Relaxed crystal structures

Ce2PuO6 (P-3m1), relaxed in r2SCAN:
{"group": "P-3m1", "cell": {"a": 3.838, "c": 9.389}, "sites": [["Ce", "2d", "1/3", "2/3", 0.3323], ["Pu", "1a", 0, 0, 0], ["O", "2c", 0, 0, 0.2467], ["O", "2d", "1/3", "2/3", 0.0821], ["O", "2d", "1/3", "2/3", 0.5841]]}

Th2PuO6 (P-3m1), relaxed in r2SCAN:
{"group": "P-3m1", "cell": {"a": 3.914, "c": 9.605}, "sites": [["Th", "2d", "1/3", "2/3", 0.3295], ["Pu", "1a", 0, 0, 0], ["O", "2c", 0, 0, 0.2444], ["O", "2d", "1/3", "2/3", 0.0763], ["O", "2d", "1/3", "2/3", 0.5848]]}
